Relaxed structures from a DFT study of Ti on Co's site at the basal ⟨a⟩ edge dislocation in Co (P63/mmc)

They can include metastable forms and reference structures, such as a clean host or a free molecule. Learned potentials proposed many of the starting structures, and made any amorphous part.

The defect in the dipole's cell (Co743Ti, net moment 1230.5 μB), relaxed in RPBE with the first 502 atoms held:
744
Lattice="39.1538 0 0 0.0682 24.4975 2.1788 0 0 8.7151" pbc="T T T"
Co 9.427 5.296 0.511
Co 12.111 5.293 0.528
Co 6.728 5.303 0.561
Co 14.832 5.261 0.603
Co 19.924 0.987 0.742
Co 17.309 1.12 0.718
Co 14.694 1.227 0.691
Co 6.795 1.272 0.68
Co 9.428 1.291 0.673
Co 12.07 1.279 0.676
Co 25.227 4.828 0.71
Co 22.678 4.904 0.705
Co 20.113 5.01 0.694
Co 17.511 5.135 0.667
Co 25.126 0.775 0.777
Co 22.529 0.862 0.76
Co 5.88 9.446 0.857
Co 10.704 9.447 0.927
Co 8.297 9.457 0.914
Co 13.114 9.45 0.887
Co 8.098 3.301 1.234
Co 10.758 3.294 1.22
Co 16.056 3.208 1.316
Co 13.414 3.287 1.257
Co 24.245 15.09 1.342
Co 23.881 2.838 1.432
Co 21.295 2.939 1.408
Co 18.688 3.068 1.37
Co 24.046 6.899 1.417
Co 21.556 6.989 1.432
Co 24.162 10.996 1.392
Co 21.711 11.099 1.433
Co 21.816 15.221 1.413
Co 19.091 7.109 1.463
Co 16.668 7.256 1.538
Co 19.27 11.233 1.478
Co 16.831 11.371 1.524
Co 19.377 15.364 1.459
Co 2.073 15.455 1.482
Co 4.541 15.55 1.504
Co 16.923 15.485 1.489
Co 7.018 15.61 1.521
Co 9.498 15.634 1.53
Co 11.977 15.621 1.527
Co 14.454 15.571 1.511
Co 7.053 11.51 1.598
Co 9.497 11.519 1.625
Co 11.937 11.513 1.614
Co 14.385 11.471 1.573
Co 7.105 7.394 1.748
Co 14.284 7.38 1.679
Co 9.499 7.357 1.81
Co 11.901 7.366 1.789
Co 29.078 17.145 2.542
Co 26.68 17.123 2.584
Co 31.478 17.118 2.581
Co 8.084 5.301 2.708
Co 10.768 5.293 2.689
Co 13.466 5.29 2.739
Co 26.629 12.991 2.748
Co 24.3 17.139 2.715
Co 33.857 17.119 2.71
Co 16.184 5.202 2.819
Co 24.104 8.946 2.848
Co 24.179 13.047 2.793
Co 21.736 13.16 2.842
Co 21.909 17.282 2.842
Co 36.248 17.255 2.838
Co 23.828 0.813 2.948
Co 21.228 0.921 2.93
Co 18.617 1.054 2.909
Co 5.487 1.244 2.867
Co 16.001 1.18 2.883
Co 8.109 1.286 2.854
Co 10.75 1.288 2.852
Co 13.384 1.26 2.861
Co 23.953 4.862 2.887
Co 21.398 4.954 2.88
Co 18.818 5.07 2.862
Co 21.639 9.041 2.872
Co 19.189 9.169 2.905
Co 19.297 13.301 2.887
Co 16.854 13.429 2.932
Co 19.474 17.422 2.902
Co 38.682 17.392 2.898
Co 2 17.507 2.923
Co 17 17.535 2.927
Co 4.494 17.596 2.936
Co 14.507 17.618 2.94
Co 6.996 17.656 2.944
Co 9.501 17.681 2.947
Co 12.005 17.668 2.946
Co 1.774 21.559 2.94
Co 17.234 21.588 2.938
Co 4.356 21.657 2.92
Co 6.929 21.723 2.91
Co 12.077 21.736 2.91
Co 14.652 21.68 2.919
Co 9.502 21.751 2.907
Co 26.424 0.747 2.964
Co 16.754 9.315 2.956
Co 14.325 9.43 3.032
Co 4.591 13.5 2.958
Co 14.402 13.522 2.971
Co 7.047 13.562 2.987
Co 9.499 13.581 2.998
Co 11.949 13.57 2.994
Co 22.46 21.324 3.022
Co 35.703 21.3 3.024
Co 38.328 21.434 2.974
Co 19.834 21.465 2.972
Co 9.501 9.449 3.107
Co 7.091 9.462 3.068
Co 11.908 9.45 3.091
Co 25.101 21.222 3.082
Co 27.752 21.205 3.129
Co 30.413 21.201 3.13
Co 33.064 21.208 3.083
Co 6.774 3.299 3.437
Co 9.428 3.297 3.399
Co 12.088 3.293 3.412
Co 27.871 15.05 3.433
Co 17.375 3.14 3.523
Co 14.736 3.26 3.465
Co 25.459 15.054 3.483
Co 25.169 2.801 3.617
Co 22.59 2.884 3.6
Co 19.995 3.001 3.57
Co 22.799 6.94 3.602
Co 20.319 7.046 3.622
Co 22.936 11.042 3.591
Co 25.389 10.961 3.555
Co 20.49 11.164 3.634
Co 23.031 15.149 3.56
Co 20.598 15.294 3.617
Co 3.142 19.59 3.646
Co 15.861 19.616 3.647
Co 5.689 19.667 3.643
Co 8.231 19.712 3.642
Co 10.772 19.718 3.642
Co 13.314 19.685 3.644
Co 21.213 23.411 3.63
Co 18.601 23.545 3.607
Co 3.012 23.633 3.595
Co 5.606 23.722 3.579
Co 13.402 23.739 3.573
Co 15.998 23.662 3.589
Co 8.2 23.768 3.565
Co 10.802 23.773 3.561
Co 17.873 7.18 3.671
Co 18.051 11.304 3.68
Co 15.61 11.429 3.727
Co 18.152 15.428 3.654
Co 3.305 15.506 3.672
Co 15.69 15.533 3.68
Co 5.779 15.585 3.692
Co 8.258 15.627 3.706
Co 10.738 15.632 3.709
Co 13.216 15.601 3.699
Co 34.491 19.244 3.732
Co 23.664 19.266 3.73
Co 21.01 19.397 3.677
Co 37.147 19.369 3.677
Co 0.583 19.487 3.654
Co 18.421 19.517 3.656
Co 26.449 23.228 3.676
Co 29.087 23.209 3.681
Co 23.829 23.294 3.657
Co 15.473 7.331 3.782
Co 5.828 11.487 3.755
Co 8.277 11.519 3.794
Co 10.717 11.517 3.803
Co 13.16 11.499 3.775
Co 26.388 19.205 3.81
Co 29.078 19.205 3.846
Co 31.767 19.197 3.812
Co 13.095 7.382 3.925
Co 8.299 7.373 3.97
Co 10.701 7.354 3.988
Co 27.876 17.14 4.731
Co 30.28 17.137 4.73
Co 25.489 17.111 4.819
Co 32.668 17.101 4.815
Co 6.728 5.302 4.919
Co 9.427 5.296 4.868
Co 12.111 5.294 4.886
Co 25.404 13.011 4.948
Co 14.694 1.227 5.049
Co 6.795 1.272 5.037
Co 9.428 1.291 5.031
Co 12.07 1.279 5.034
Co 17.511 5.135 5.024
Co 14.831 5.261 4.96
Co 25.342 8.911 5.017
Co 22.87 8.989 5.038
Co 22.956 13.097 4.997
Co 20.517 13.23 5.044
Co 23.109 17.205 4.966
Co 35.048 17.182 4.961
Co 25.126 0.775 5.135
Co 22.529 0.862 5.118
Co 19.924 0.987 5.099
Co 17.309 1.12 5.075
Co 25.227 4.828 5.067
Co 22.678 4.904 5.063
Co 20.113 5.01 5.052
Co 20.412 9.102 5.065
Co 17.97 9.241 5.106
Co 18.077 13.368 5.088
Co 15.628 13.481 5.131
Co 37.459 17.326 5.054
Co 20.697 17.355 5.057
Co 0.76 17.452 5.092
Co 18.241 17.482 5.096
Co 3.245 17.555 5.109
Co 5.744 17.63 5.119
Co 13.257 17.647 5.123
Co 15.755 17.58 5.113
Co 8.248 17.673 5.125
Co 10.753 17.679 5.126
Co 0.477 21.499 5.134
Co 18.531 21.53 5.132
Co 3.067 21.612 5.108
Co 15.941 21.639 5.106
Co 5.642 21.695 5.093
Co 8.215 21.742 5.087
Co 10.789 21.749 5.087
Co 13.364 21.713 5.092
Co 5.88 9.446 5.214
Co 15.539 9.382 5.171
Co 13.114 9.45 5.245
Co 5.819 13.536 5.153
Co 8.274 13.576 5.174
Co 10.724 13.579 5.176
Co 13.175 13.552 5.164
Co 34.384 21.243 5.232
Co 23.78 21.263 5.231
Co 21.144 21.395 5.174
Co 37.018 21.367 5.176
Co 10.704 9.447 5.285
Co 8.297 9.457 5.272
Co 26.425 21.207 5.288
Co 29.083 21.204 5.315
Co 31.741 21.198 5.289
Co 8.099 3.301 5.591
Co 10.759 3.294 5.577
Co 13.414 3.287 5.615
Co 26.667 15.046 5.632
Co 29.075 15.052 5.604
Co 18.688 3.068 5.727
Co 16.056 3.208 5.674
Co 24.162 10.996 5.749
Co 24.245 15.089 5.7
Co 6.902 23.75 5.75
Co 9.5 23.775 5.739
Co 12.103 23.761 5.744
Co 23.881 2.838 5.789
Co 21.295 2.939 5.766
Co 24.046 6.899 5.774
Co 21.556 6.989 5.789
Co 19.091 7.109 5.82
Co 21.711 11.099 5.791
Co 19.27 11.233 5.835
Co 21.816 15.221 5.771
Co 19.377 15.364 5.816
Co 2.073 15.455 5.839
Co 16.923 15.485 5.847
Co 38.447 19.429 5.842
Co 1.865 19.542 5.828
Co 19.71 19.459 5.843
Co 4.416 19.633 5.823
Co 17.138 19.57 5.829
Co 6.96 19.694 5.821
Co 9.501 19.72 5.82
Co 12.043 19.706 5.822
Co 14.587 19.655 5.824
Co 22.522 23.348 5.822
Co 25.137 23.254 5.847
Co 19.906 23.478 5.797
Co 17.298 23.608 5.777
Co 4.309 23.683 5.766
Co 14.7 23.706 5.76
Co 16.668 7.256 5.895
Co 16.831 11.371 5.882
Co 14.385 11.471 5.93
Co 4.541 15.55 5.861
Co 7.018 15.61 5.879
Co 9.498 15.634 5.888
Co 11.977 15.621 5.884
Co 14.454 15.571 5.869
Co 22.325 19.331 5.877
Co 35.831 19.305 5.878
Co 27.766 23.214 5.859
Co 14.284 7.38 6.036
Co 7.053 11.51 5.956
Co 9.497 11.519 5.982
Co 11.937 11.513 5.972
Co 25.026 19.218 5.951
Co 27.737 19.205 6.015
Co 30.42 19.202 6.016
Co 33.129 19.204 5.953
Co 7.105 7.393 6.106
Co 11.901 7.366 6.147
Co 9.498 7.357 6.167
Co 26.68 17.123 6.941
Co 29.078 17.146 6.9
Co 31.477 17.117 6.939
Co 10.768 5.293 7.047
Co 8.084 5.301 7.065
Co 13.467 5.29 7.097
Co 26.629 12.991 7.106
Co 24.3 17.137 7.073
Co 33.857 17.12 7.067
Co 5.487 1.244 7.225
Co 16.001 1.18 7.24
Co 8.109 1.286 7.211
Co 10.75 1.288 7.21
Co 13.385 1.26 7.218
Co 23.953 4.862 7.244
Co 21.398 4.954 7.237
Co 18.818 5.07 7.22
Co 16.184 5.202 7.176
Co 24.104 8.946 7.205
Co 21.639 9.041 7.229
Co 24.179 13.047 7.151
Co 21.736 13.16 7.199
Co 19.297 13.3 7.245
Co 21.909 17.282 7.2
Co 36.248 17.255 7.195
Co 26.424 0.747 7.322
Co 23.828 0.813 7.305
Co 21.228 0.921 7.288
Co 18.617 1.054 7.266
Co 19.189 9.169 7.262
Co 16.754 9.314 7.314
Co 16.854 13.429 7.289
Co 4.591 13.5 7.315
Co 14.402 13.522 7.328
Co 7.047 13.562 7.345
Co 19.474 17.422 7.259
Co 38.682 17.392 7.256
Co 2 17.507 7.28
Co 17.001 17.535 7.285
Co 4.494 17.596 7.293
Co 14.507 17.618 7.297
Co 6.996 17.656 7.302
Co 9.501 17.681 7.305
Co 12.005 17.668 7.304
Co 38.328 21.434 7.332
Co 19.834 21.465 7.33
Co 1.774 21.558 7.298
Co 17.234 21.588 7.296
Co 4.356 21.658 7.278
Co 6.929 21.723 7.268
Co 12.077 21.736 7.267
Co 14.652 21.68 7.276
Co 9.502 21.751 7.265
Co 14.325 9.43 7.389
Co 7.091 9.461 7.426
Co 11.908 9.45 7.449
Co 9.499 13.581 7.356
Co 11.949 13.57 7.351
Co 25.101 21.222 7.439
Co 33.064 21.208 7.441
Co 22.461 21.324 7.38
Co 35.703 21.3 7.382
Co 9.501 9.449 7.464
Co 27.753 21.205 7.486
Co 30.413 21.201 7.487
Co 6.773 3.299 7.794
Co 9.428 3.296 7.756
Co 12.088 3.293 7.769
Co 14.736 3.26 7.823
Co 25.459 15.055 7.841
Co 27.871 15.051 7.79
Co 19.995 3.001 7.927
Co 17.375 3.14 7.881
Co 22.936 11.042 7.948
Co 25.389 10.961 7.912
Co 23.031 15.149 7.917
Co 5.605 23.722 7.937
Co 13.402 23.739 7.93
Co 15.998 23.662 7.947
Co 8.2 23.768 7.922
Co 10.802 23.773 7.919
Co 25.169 2.801 7.975
Co 22.59 2.884 7.958
Co 22.799 6.94 7.959
Co 20.319 7.046 7.98
Co 17.873 7.18 8.028
Co 20.49 11.164 7.992
Co 18.051 11.304 8.037
Co 20.598 15.294 7.975
Co 18.152 15.428 8.011
Co 3.305 15.506 8.03
Co 15.69 15.532 8.037
Co 5.779 15.585 8.049
Co 21.01 19.397 8.035
Co 37.147 19.368 8.035
Co 0.583 19.487 8.012
Co 18.421 19.517 8.013
Co 3.142 19.59 8.003
Co 15.861 19.616 8.005
Co 5.689 19.667 8
Co 8.231 19.712 7.999
Co 10.772 19.718 8
Co 13.314 19.685 8.001
Co 26.449 23.228 8.033
Co 29.087 23.209 8.039
Co 23.829 23.294 8.014
Co 21.214 23.411 7.987
Co 18.601 23.545 7.965
Co 3.012 23.633 7.953
Co 15.473 7.33 8.139
Co 15.61 11.429 8.085
Co 5.828 11.487 8.112
Co 13.16 11.5 8.132
Co 8.258 15.627 8.063
Co 10.738 15.632 8.067
Co 13.216 15.601 8.056
Co 34.491 19.245 8.09
Co 23.664 19.265 8.088
Co 8.276 11.519 8.152
Co 10.717 11.517 8.16
Co 26.389 19.205 8.168
Co 29.079 19.205 8.204
Co 31.768 19.196 8.169
Co 8.298 7.372 8.327
Co 10.701 7.354 8.346
Co 13.095 7.382 8.282
Co 27.876 17.14 9.089
Co 30.281 17.137 9.088
Co 25.489 17.112 9.176
Co 32.668 17.101 9.172
Co 25.404 13.012 9.306
Co 23.109 17.205 9.323
Co 35.048 17.182 9.318
Co 25.342 8.911 9.374
Co 22.87 8.989 9.395
Co 20.412 9.102 9.423
Co 22.956 13.097 9.354
Co 20.517 13.23 9.401
Co 18.077 13.368 9.446
Co 37.459 17.326 9.411
Co 20.697 17.355 9.415
Co 0.76 17.452 9.449
Co 5.642 21.695 9.45
Co 8.215 21.742 9.444
Co 10.789 21.749 9.444
Co 13.364 21.713 9.449
Co 17.97 9.241 9.464
Co 15.539 9.382 9.529
Co 5.819 13.536 9.511
Co 15.628 13.481 9.489
Co 8.274 13.576 9.531
Co 10.724 13.579 9.534
Co 13.175 13.551 9.521
Co 18.241 17.482 9.453
Co 3.245 17.555 9.466
Co 5.744 17.63 9.477
Co 13.257 17.647 9.48
Co 15.755 17.58 9.471
Co 8.248 17.673 9.482
Co 10.753 17.679 9.484
Co 21.144 21.395 9.532
Co 37.018 21.367 9.533
Co 0.477 21.499 9.492
Co 18.531 21.53 9.49
Co 3.066 21.612 9.465
Co 15.941 21.639 9.463
Co 26.425 21.207 9.645
Co 31.741 21.198 9.647
Co 34.384 21.243 9.589
Co 23.78 21.263 9.588
Co 29.083 21.204 9.672
Co 26.667 15.047 9.99
Co 29.075 15.052 9.961
Co 17.298 23.608 10.134
Co 4.309 23.683 10.124
Co 6.902 23.75 10.108
Co 14.7 23.706 10.117
Co 9.5 23.776 10.097
Co 12.103 23.761 10.102
Co 22.325 19.33 10.234
Co 35.831 19.305 10.236
Co 38.447 19.429 10.2
Co 1.865 19.542 10.185
Co 19.71 19.459 10.2
Co 4.416 19.632 10.18
Co 17.138 19.57 10.187
Co 6.96 19.694 10.178
Co 9.501 19.72 10.178
Co 12.043 19.706 10.179
Co 14.587 19.655 10.181
Co 27.766 23.214 10.216
Co 22.522 23.348 10.18
Co 25.137 23.254 10.204
Co 19.906 23.478 10.154
Co 25.026 19.219 10.308
Co 33.129 19.204 10.31
Co 27.738 19.205 10.373
Co 30.42 19.201 10.373
Co 4.011 5.225 0.643
Co 38.117 0.949 0.749
Co 1.569 1.085 0.726
Co 4.181 1.201 0.701
Co 27.769 4.785 0.712
Co 30.311 4.78 0.712
Co 32.869 4.832 0.707
Co 35.399 4.84 0.749
Co 37.934 4.996 0.701
Co 1.377 5.098 0.687
Co 27.724 0.73 0.792
Co 30.326 0.726 0.793
Co 32.921 0.755 0.783
Co 35.515 0.839 0.767
Co 2.816 3.166 1.347
Co 5.453 3.277 1.288
Co 29.03 2.748 1.448
Co 26.456 2.773 1.443
Co 31.604 2.769 1.446
Co 34.17 2.81 1.446
Co 36.764 2.901 1.429
Co 0.197 3.035 1.392
Co 26.544 6.84 1.409
Co 29.044 6.818 1.407
Co 31.543 6.833 1.411
Co 39.046 7.077 1.447
Co 26.615 10.937 1.364
Co 29.064 10.919 1.356
Co 31.516 10.925 1.362
Co 33.965 10.993 1.395
Co 36.433 11.086 1.432
Co 36.335 15.196 1.409
Co 34.038 6.885 1.464
Co 36.575 6.969 1.472
Co 2.333 7.208 1.495
Co 38.874 11.196 1.465
Co 2.161 11.333 1.507
Co 38.775 15.334 1.453
Co 4.729 7.352 1.605
Co 4.603 11.448 1.552
Co 29.07 12.981 2.728
Co 31.511 12.984 2.745
Co 2.686 5.162 2.847
Co 5.365 5.279 2.782
Co 26.579 8.887 2.83
Co 29.058 8.865 2.822
Co 31.539 8.882 2.826
Co 33.963 13.034 2.795
Co 36.407 13.138 2.841
Co 36.813 0.893 2.94
Co 0.266 1.019 2.915
Co 2.876 1.147 2.892
Co 26.497 4.802 2.889
Co 29.038 4.779 2.89
Co 31.581 4.793 2.888
Co 34.122 4.845 2.909
Co 36.674 4.929 2.906
Co 0.084 5.039 2.873
Co 34.016 8.937 2.861
Co 36.49 9.023 2.882
Co 38.946 9.137 2.89
Co 2.235 9.27 2.932
Co 38.849 13.268 2.878
Co 2.139 13.396 2.918
Co 29.024 0.723 2.973
Co 31.624 0.738 2.966
Co 34.22 0.793 2.956
Co 4.666 9.403 2.996
Co 30.277 15.047 3.431
Co 4.134 3.23 3.496
Co 27.84 10.924 3.537
Co 30.289 10.921 3.536
Co 32.69 15.044 3.48
Co 27.742 2.755 3.625
Co 30.316 2.75 3.626
Co 32.887 2.784 3.624
Co 35.465 2.865 3.614
Co 38.055 2.965 3.59
Co 1.505 3.098 3.55
Co 27.793 6.824 3.585
Co 30.294 6.821 3.586
Co 25.293 6.865 3.591
Co 32.793 6.856 3.598
Co 35.309 6.923 3.611
Co 37.811 7.02 3.619
Co 1.117 7.14 3.644
Co 32.741 10.955 3.554
Co 35.2 11.022 3.588
Co 37.654 11.14 3.626
Co 35.12 15.13 3.555
Co 37.554 15.266 3.612
Co 0.845 15.396 3.647
Co 36.955 23.381 3.637
Co 0.412 23.509 3.614
Co 3.537 7.281 3.719
Co 0.941 11.266 3.664
Co 3.381 11.396 3.708
Co 31.724 23.216 3.678
Co 34.343 23.273 3.662
Co 5.918 7.396 3.86
Co 27.849 12.983 4.912
Co 30.289 12.981 4.91
Co 32.734 13.005 4.947
Co 1.382 5.099 5.043
Co 4.014 5.225 4.999
Co 27.817 8.872 5.003
Co 30.295 8.87 5.002
Co 32.77 8.906 5.016
Co 35.186 13.084 4.995
Co 37.63 13.205 5.039
Co 27.723 0.73 5.149
Co 30.324 0.725 5.149
Co 32.919 0.756 5.139
Co 35.516 0.834 5.126
Co 38.119 0.951 5.106
Co 1.571 1.084 5.082
Co 4.182 1.201 5.058
Co 27.767 4.785 5.068
Co 30.306 4.779 5.069
Co 32.841 4.813 5.071
Co 35.395 4.899 5.098
Co 37.962 4.981 5.062
Co 35.254 8.96 5.059
Co 37.726 9.079 5.058
Co 1.018 9.202 5.089
Co 3.452 9.341 5.139
Co 0.917 13.334 5.077
Co 3.364 13.453 5.117
Co 5.453 3.277 5.645
Co 31.481 15.042 5.63
Co 2.817 3.165 5.703
Co 34.029 6.886 5.745
Co 26.615 10.938 5.722
Co 29.064 10.92 5.713
Co 31.514 10.934 5.723
Co 33.971 10.994 5.741
Co 33.904 15.074 5.696
Co 29.029 2.747 5.805
Co 26.455 2.773 5.801
Co 31.602 2.761 5.806
Co 34.176 2.808 5.79
Co 36.758 2.901 5.773
Co 0.199 3.03 5.752
Co 26.543 6.84 5.766
Co 29.041 6.818 5.763
Co 31.537 6.834 5.767
Co 36.583 6.97 5.757
Co 39.05 7.077 5.806
Co 36.427 11.087 5.78
Co 38.874 11.202 5.825
Co 36.335 15.196 5.766
Co 38.775 15.334 5.81
Co 35.649 23.32 5.828
Co 38.261 23.445 5.803
Co 1.713 23.574 5.783
Co 2.334 7.208 5.851
Co 2.161 11.334 5.864
Co 4.603 11.449 5.91
Co 30.408 23.209 5.859
Co 33.035 23.238 5.85
Co 4.73 7.352 5.962
Co 5.365 5.28 7.14
Co 29.069 12.983 7.086
Co 31.51 12.987 7.103
Co 33.962 13.034 7.149
Co 2.877 1.146 7.249
Co 26.496 4.801 7.247
Co 29.034 4.777 7.248
Co 31.569 4.79 7.25
Co 34.093 4.796 7.239
Co 36.705 4.886 7.236
Co 0.094 5.037 7.235
Co 2.689 5.161 7.205
Co 26.578 8.888 7.188
Co 29.054 8.867 7.18
Co 31.529 8.884 7.188
Co 33.993 8.982 7.191
Co 36.51 9.069 7.215
Co 36.408 13.137 7.196
Co 38.85 13.27 7.237
Co 29.023 0.722 7.33
Co 31.622 0.734 7.323
Co 34.218 0.793 7.311
Co 36.816 0.893 7.294
Co 0.268 1.016 7.272
Co 38.955 9.138 7.253
Co 2.239 9.271 7.29
Co 2.14 13.397 7.276
Co 4.667 9.404 7.354
Co 30.277 15.048 7.789
Co 32.69 15.044 7.838
Co 1.507 3.095 7.909
Co 4.135 3.23 7.854
Co 27.789 6.824 7.943
Co 30.286 6.821 7.943
Co 25.293 6.865 7.948
Co 32.756 6.854 7.946
Co 27.839 10.925 7.894
Co 30.286 10.923 7.894
Co 32.735 10.963 7.914
Co 35.198 11.021 7.946
Co 35.119 15.129 7.913
Co 30.313 2.748 7.985
Co 27.741 2.754 7.983
Co 32.881 2.776 7.987
Co 35.466 2.868 7.97
Co 38.061 2.958 7.952
Ti 35.301 6.919 7.965
Co 37.843 7.02 7.971
Co 1.125 7.14 8.001
Co 37.656 11.146 7.987
Co 0.943 11.268 8.022
Co 37.553 15.266 7.969
Co 0.845 15.397 8.005
Co 31.724 23.216 8.035
Co 34.342 23.273 8.019
Co 36.956 23.381 7.994
Co 0.412 23.509 7.971
Co 3.54 7.28 8.076
Co 3.382 11.397 8.066
Co 5.919 7.397 8.218
Co 27.85 12.983 9.27
Co 30.29 12.979 9.27
Co 32.736 13.006 9.305
Co 27.82 8.871 9.361
Co 30.301 8.87 9.36
Co 32.795 8.886 9.367
Co 35.255 9.023 9.427
Co 37.705 9.057 9.41
Co 1.013 9.202 9.447
Co 35.187 13.079 9.353
Co 37.629 13.206 9.397
Co 0.916 13.333 9.435
Co 3.45 9.339 9.497
Co 3.364 13.453 9.475
Co 31.481 15.042 9.987
Co 33.904 15.073 10.053
Co 1.714 23.573 10.141
Co 30.407 23.208 10.218
Co 33.035 23.238 10.208
Co 35.649 23.322 10.186
Co 38.261 23.445 10.161
